Relaxed crystal structures

Li4OBr2 (I4/mmm), relaxed in PBE:
{"group": "I4/mmm", "cell": {"a": 3.937, "c": 13.942}, "sites": [["O", "2a", 0, 0, 0], ["Br", "4e", 0, 0, 0.348], ["Li", "4e", 0, 0, 0.1361], ["Li", "4c", 0, 0.5, 0]]}

Li5OI3 (P4/mmm), relaxed in PBE:
{"group": "P4/mmm", "cell": {"a": 4.131, "c": 11.002}, "sites": [["Li", "1a", 0, 0, 0], ["Li", "2e", 0, 0.5, 0.5], ["Li", "2h", 0.5, 0.5, 0.3306], ["O", "1d", 0.5, 0.5, 0.5], ["I", "1c", 0.5, 0.5, 0], ["I", "2g", 0, 0, 0.2903]]}

Li4OI2 (P-6), relaxed in PBE:
{"group": "P-6", "cell": {"a": 6.616, "c": 4.005}, "sites": [["O", "1a", 0, 0, 0], ["Li", "1b", 0, 0, 0.5], ["I", "1d", "1/3", "2/3", 0.5], ["I", "1e", "2/3", "1/3", 0], ["Li", "3j", 0.2424, 0.3026, 0]]}

Li5OI3 (P4/m), relaxed in PBE:
{"group": "P4/m", "cell": {"a": 6.649, "c": 4.257}, "sites": [["O", "1a", 0, 0, 0], ["Li", "1b", 0, 0, 0.5], ["I", "1c", 0.5, 0.5, 0], ["I", "2f", 0, 0.5, 0.5], ["Li", "4j", 0.2211, 0.1953, 0]]}
